Relaxed crystal structures

Sc4C2SCl (R-3m), relaxed in r2SCAN:
{"group": "R-3m", "cell": {"a": 3.446, "c": 36.306}, "sites": [["S", "3a", 0, 0, 0], ["Cl", "3b", 0, 0, 0.5], ["Sc", "6c", 0, 0, 0.1111], ["Sc", "6c", 0, 0, 0.3792], ["C", "6c", 0, 0, 0.2509]]}

Sc4C2SI (R-3m), relaxed in r2SCAN:
{"group": "R-3m", "cell": {"a": 3.529, "c": 38.026}, "sites": [["S", "3a", 0, 0, 0], ["I", "3b", 0, 0, 0.5], ["Sc", "6c", 0, 0, 0.1043], ["Sc", "6c", 0, 0, 0.3762], ["C", "6c", 0, 0, 0.2555]]}

Sc4C2SBr (R-3m), relaxed in r2SCAN:
{"group": "R-3m", "cell": {"a": 3.475, "c": 37.091}, "sites": [["S", "3a", 0, 0, 0], ["Br", "3b", 0, 0, 0.5], ["Sc", "6c", 0, 0, 0.108], ["Sc", "6c", 0, 0, 0.3778], ["C", "6c", 0, 0, 0.253]]}

Sc4C2SBr (P-6m2), relaxed in r2SCAN:
{"group": "P-6m2", "cell": {"a": 3.462, "c": 12.468}, "sites": [["S", "1e", "2/3", "1/3", 0], ["Sc", "2h", "1/3", "2/3", 0.1384], ["C", "2g", 0, 0, 0.2428], ["Sc", "2i", "2/3", "1/3", 0.3274], ["Br", "1d", "1/3", "2/3", 0.5]]}

Sc8C4S2IBr (Pmm2), relaxed in r2SCAN:
{"group": "Pmm2", "cell": {"a": 3.49, "b": 12.664, "c": 6.037}, "sites": [["S", "1a", 0, 0, 0.6667], ["S", "1c", 0.5, 0, 0.1662], ["Sc", "2g", 0, 0.136, 0.3323], ["Sc", "2h", 0.5, 0.1364, 0.8337], ["C", "2g", 0, 0.2389, 0.0004], ["C", "2h", 0.5, 0.238, 0.499], ["Sc", "2g", 0, 0.3207, 0.6641], ["Sc", "2h", 0.5, 0.3222, 0.1687], ["Br", "1b", 0, 0.5, 0.3324], ["I", "1d", 0.5, 0.5, 0.8315]]}

Sc4TaC3SBr (R3m), relaxed in r2SCAN:
{"group": "R3m", "cell": {"a": 3.367, "c": 45.212}, "sites": [["S", "3a", 0, 0, 0], ["Sc", "3a", 0, 0, 0.7049], ["C", "3a", 0, 0, 0.4009], ["Sc", "3a", 0, 0, 0.0914], ["Br", "3a", 0, 0, 0.8063], ["Sc", "3a", 0, 0, 0.1871], ["C", "3a", 0, 0, 0.5448], ["Ta", "3a", 0, 0, 0.9062], ["C", "3a", 0, 0, 0.2669], ["Sc", "3a", 0, 0, 0.6269]]}

Sc6Ta3C6S2Br (P-3m1), relaxed in r2SCAN:
{"group": "P-3m1", "cell": {"a": 3.309, "c": 26.258}, "sites": [["Br", "1a", 0, 0, 0], ["Sc", "2d", "1/3", "2/3", 0.0835], ["C", "2d", "2/3", "1/3", 0.1259], ["Ta", "2c", 0, 0, 0.175], ["C", "2d", "1/3", "2/3", 0.2223], ["Sc", "2d", "2/3", "1/3", 0.2692], ["S", "2c", 0, 0, 0.3373], ["Sc", "2d", "2/3", "1/3", 0.4047], ["C", "2d", "1/3", "2/3", 0.4523], ["Ta", "1b", 0, 0, 0.5]]}

Sc6Ta3C6S2Br (P63/mmc), no spin, relaxed in r2SCAN:
{"group": "P6_3/mmc", "cell": {"a": 3.307, "c": 52.427}, "sites": [["Ta", "2a", 0, 0, 0], ["C", "4f", "1/3", "2/3", 0.0239], ["Sc", "4f", "2/3", "1/3", 0.0478], ["S", "4e", 0, 0, 0.0815], ["Sc", "4f", "2/3", "1/3", 0.1157], ["C", "4f", "1/3", "2/3", 0.1391], ["Ta", "4e", 0, 0, 0.1629], ["C", "4f", "2/3", "1/3", 0.1873], ["Sc", "4f", "1/3", "2/3", 0.2088], ["Br", "2b", 0, 0, 0.25]]}

Sc6Ta3C6S2Cl (P-3m1), relaxed in r2SCAN:
{"group": "P-3m1", "cell": {"a": 3.298, "c": 25.977}, "sites": [["Cl", "1a", 0, 0, 0], ["Sc", "2d", "1/3", "2/3", 0.0784], ["C", "2d", "2/3", "1/3", 0.1213], ["Ta", "2c", 0, 0, 0.171], ["C", "2d", "1/3", "2/3", 0.2188], ["Sc", "2d", "2/3", "1/3", 0.2664], ["S", "2c", 0, 0, 0.3352], ["Sc", "2d", "2/3", "1/3", 0.4036], ["C", "2d", "1/3", "2/3", 0.4517], ["Ta", "1b", 0, 0, 0.5]]}

Sc6Ta3C6S2Br (P-3m1), relaxed in PBEsol:
{"group": "P-3m1", "cell": {"a": 3.278, "c": 26.051}, "sites": [["Br", "1a", 0, 0, 0], ["Sc", "2d", "1/3", "2/3", 0.0828], ["C", "2d", "2/3", "1/3", 0.1258], ["Ta", "2c", 0, 0, 0.1749], ["C", "2d", "1/3", "2/3", 0.2223], ["Sc", "2d", "2/3", "1/3", 0.2694], ["S", "2c", 0, 0, 0.3372], ["Sc", "2d", "2/3", "1/3", 0.4045], ["C", "2d", "1/3", "2/3", 0.4522], ["Ta", "1b", 0, 0, 0.5]]}

Sc6Ta3C6S2Br (P63/mmc), relaxed in r2SCAN:
{"group": "P6_3/mmc", "cell": {"a": 3.307, "c": 52.425}, "sites": [["Ta", "2a", 0, 0, 0], ["C", "4f", "1/3", "2/3", 0.0239], ["Sc", "4f", "2/3", "1/3", 0.0478], ["S", "4e", 0, 0, 0.0815], ["Sc", "4f", "2/3", "1/3", 0.1157], ["C", "4f", "1/3", "2/3", 0.1391], ["Ta", "4e", 0, 0, 0.1629], ["C", "4f", "2/3", "1/3", 0.1873], ["Sc", "4f", "1/3", "2/3", 0.2088], ["Br", "2b", 0, 0, 0.25]]}
